Relaxed surfaces of CuAl3Te5 (P1)

Miller indices refer to the conventional cell with roughly a = 7.4 Å, b = 7.5 Å, c = 6.1 Å, alpha = 113.9°, beta = 114.2°, gamma = 79.8°. A slab's termination, or an adsorbate's site, needn't be the most stable one. Unless it was free, the lattice is the bulk crystal's, which may come from another functional.

A (001) slab (9 Al, 3 Cu and 15 Te atoms), relaxed in r2SCAN+rVV10 with the first 9 atoms held:
27
Lattice="7.2793 0 0 1.2884 7.2179 0 0 0 28.4643" pbc="T T F"
Te 6.013 2.886 12.179
Al 3.57 1.888 12.607
Te 4.924 6.569 13.129
Cu 2.477 5.836 13.404
Te 2.478 3.439 14.371
Al 7.29 2.651 14.493
Te 7.268 0.061 15.223
Al 6.018 6.444 15.486
Te 5.94 3.974 16.286
Te 1.276 4.784 6.963
Te 6.171 1.379 7.988
Al 6.412 3.942 7.997
Cu 3.972 0.709 8.943
Te 4.829 5.484 9.238
Al 2.329 4.736 9.319
Te 2.382 2.171 10.198
Al 7.152 1.22 10.449
Te 1.105 5.986 11.238
Te 3.585 0.845 17.215
Al 2.434 7.111 17.686
Te 2.345 4.563 18.123
Cu 7.127 3.831 18.605
Te 7.292 1.391 19.451
Al 4.83 0.512 19.562
Al 4.091 4.066 19.941
Te 6.231 5.302 20.537
Te 3.617 1.986 21.295

A (11-1) slab (9 Al, 3 Cu and 15 Te atoms), relaxed in r2SCAN+rVV10 with the first 11 atoms held:
27
Lattice="7.2746 0 0 1.2895 7.2227 0 0 0 28.6164" pbc="T T F"
Cu 6.084 2.674 11.389
Te 6.148 5.165 12.179
Al 1.369 6.099 12.559
Te 7.422 1.388 13.188
Te 2.48 4.43 14.2
Al 4.877 5.383 14.534
Te 3.568 0.746 15.153
Al 6.087 1.54 15.405
Te 6.067 3.965 16.356
Cu 1.25 4.706 16.438
Te 1.314 7.197 17.227
Te 3.636 3.145 7.148
Al 5.748 4.042 8.216
Te 6.213 6.531 8.151
Te 7.365 2.298 9.168
Al 2.5 3.314 9.439
Te 2.436 5.909 10.154
Al 4.945 6.793 10.343
Te 3.61 1.946 11.396
Al 2.505 0.917 17.542
Te 2.636 3.425 18.283
Te 5.065 6.453 19.072
Al 6.096 0.349 19.603
Al 0.759 3.778 19.957
Cu 3.213 6.426 20.606
Te 5.95 2.641 20.743
Te 8.291 5.901 21.466

A (12-1) slab (9 Al, 3 Cu and 15 Te atoms), relaxed in r2SCAN+rVV10 with the first 9 atoms held:
27
Lattice="7.2746 0 0 -3.5447 10.5422 0 0 0 24.0689" pbc="T T F"
Te -1.003 5.672 10.589
Al 6.203 3.166 11.24
Te 3.708 2.164 11.353
Cu 0.099 10.141 11.853
Te -2.358 9.452 12.136
Al 4.936 6.868 12.462
Te 2.417 6.05 12.622
Al 2.437 3.483 13.317
Te 0.04 2.487 13.48
Te 3.725 1.401 7.158
Te -2.437 8.503 7.862
Te 2.223 5.25 8.393
Al -0.266 9.807 8.389
Al 2.503 2.827 8.934
Cu 4.38 6.25 9.04
Te -0.016 1.861 9.199
Al 3.695 9.821 9.795
Te 1.326 8.733 10.086
Te 1.553 9.86 14.022
Al 1.412 7.338 14.706
Cu 5.701 3.87 14.771
Te -1.123 6.384 14.869
Al 3.316 0.496 15.379
Te 3.508 3.076 15.688
Al 4.552 8.001 16.179
Te -2.116 10.322 16.928
Te 2.45 6.897 17.037

A (010) slab (6 Al, 2 Cu and 10 Te atoms), relaxed in r2SCAN+rVV10 with the first 7 atoms held:
18
Lattice="5.9643 0 0 2.9764 6.6378 0 0 0 27.0814" pbc="T T F"
Te 4.625 4.799 11.386
Te 1.667 1.966 12.594
Cu 2.993 4.064 13.251
Te 7.473 6.078 13.83
Al 6.085 1.355 14.59
Te 4.537 3.442 15.267
Al 6.198 5.433 15.991
Te 4.562 5.883 7.117
Te 1.496 3.314 8.467
Al 2.654 0.986 8.598
Al 3.237 5.214 9.249
Te 4.634 0.562 10.161
Al 6.058 2.763 10.724
Te 1.522 0.722 16.719
Al 3.114 2.748 17.527
Te 7.647 4.898 18.08
Cu 5.873 3.351 18.747
Te 4.188 1.873 19.611
